Relaxed structures from a DFT study of these cases:
- Cu in place of one Si atom in the top plane of the Si-terminated Mo3Si(110) surface
- Cu in place of one Si atom 3.2 Å below the Si-terminated Mo3Si(110) surface

They can include metastable forms, forms that only their symmetry keeps from distorting, and reference structures, such as a clean host or a free molecule. Many lattices were held, and may come from another functional. Learned potentials proposed many of the starting structures, and made any amorphous part.

A slab (1 Cu, 36 Mo and 15 Si atoms), relaxed in rev-vdW-DF2 with the first 16 atoms held:
52
Lattice="8.4742 0 0 -2.8247 7.9895 0 0 0 23.9" pbc="T T F"
Si 0 0 5.5
Si 4.237 0 5.5
Si -1.412 3.995 5.5
Si 2.825 3.995 5.5
Mo 6.356 1.498 6.365
Mo 0.706 2.497 6.365
Mo 0.706 5.493 6.365
Mo 3.531 6.491 6.365
Mo 2.119 0 7.23
Mo 3.531 1.997 7.23
Mo 4.943 3.995 7.23
Mo -2.119 5.992 7.23
Mo 7.768 0.499 8.095
Mo -0.706 3.495 8.095
Mo 2.119 4.494 8.095
Mo 2.119 7.49 8.095
Si 1.409 2.001 8.933
Si 5.651 1.996 8.934
Si 0.001 5.991 8.928
Si 4.233 5.994 8.933
Mo 3.511 0.512 9.831
Mo 3.555 3.478 9.84
Mo 6.337 4.509 9.831
Mo -2.104 7.48 9.827
Mo 6.351 0.007 10.686
Mo 7.76 2 10.686
Mo 0.707 3.997 10.657
Mo 2.116 5.99 10.657
Mo 2.105 1.502 11.544
Mo 4.935 5.504 11.544
Mo -0.704 6.49 11.544
Mo 4.966 2.481 11.565
Si 4.223 0.001 12.407
Si 8.454 0.014 12.423
Si -1.418 4.008 12.407
Si 2.833 3.989 12.403
Mo 0.629 2.563 13.263
Mo 0.789 5.434 13.257
Mo 3.442 6.542 13.262
Mo 6.397 1.468 13.381
Mo 2.118 0.015 14.107
Mo 3.508 2.01 14.08
Mo 4.923 4.012 14.08
Mo 6.341 5.987 14.107
Mo 7.897 0.409 15.02
Mo -0.749 3.556 15.014
Mo 2.048 7.511 15.014
Mo 2.201 4.436 15.073
Si 0.058 5.951 15.622
Si 1.357 2.048 15.653
Si 4.171 6.028 15.653
Cu 5.666 1.987 15.77

A slab (1 Cu, 36 Mo and 15 Si atoms), relaxed in rev-vdW-DF2 with the first 16 atoms held:
52
Lattice="8.4742 0 0 -2.8247 7.9895 0 0 0 23.9" pbc="T T F"
Si 0 0 5.5
Si 4.237 0 5.5
Si -1.412 3.995 5.5
Si 2.825 3.995 5.5
Mo 6.356 1.498 6.365
Mo 0.706 2.497 6.365
Mo 0.706 5.493 6.365
Mo 3.531 6.491 6.365
Mo 2.119 0 7.23
Mo 3.531 1.997 7.23
Mo 4.943 3.995 7.23
Mo -2.119 5.992 7.23
Mo 7.768 0.499 8.095
Mo -0.706 3.495 8.095
Mo 2.119 4.494 8.095
Mo 2.119 7.49 8.095
Si 1.407 1.999 8.933
Si 5.658 1.992 8.941
Si -0.007 5.997 8.95
Si 4.234 5.997 8.933
Mo 3.511 0.519 9.833
Mo 3.553 3.48 9.831
Mo 6.331 4.506 9.833
Mo -2.104 7.48 9.828
Mo 6.349 0.002 10.668
Mo 7.764 2.003 10.668
Mo 0.709 3.992 10.666
Mo 2.122 5.99 10.666
Mo 2.118 1.502 11.548
Mo 4.939 5.492 11.548
Mo 4.951 2.491 11.559
Mo -0.704 6.49 11.551
Si -1.411 3.998 12.416
Si 2.826 3.993 12.415
Cu -2.817 7.984 12.416
Si 1.409 7.987 12.415
Mo 6.439 1.439 13.264
Mo 0.619 2.544 13.273
Mo 0.782 5.439 13.264
Mo 3.457 6.558 13.273
Mo 2.117 0.003 14.122
Mo 3.528 1.994 14.114
Mo 4.945 3.999 14.114
Mo 6.352 5.992 14.122
Mo 7.851 0.441 15.08
Mo -0.761 3.536 15.076
Mo 2.18 4.451 15.066
Mo 2.062 7.529 15.076
Si 5.73 1.941 15.634
Si 0.048 5.958 15.635
Si 1.355 2.037 15.652
Si 4.181 6.034 15.652
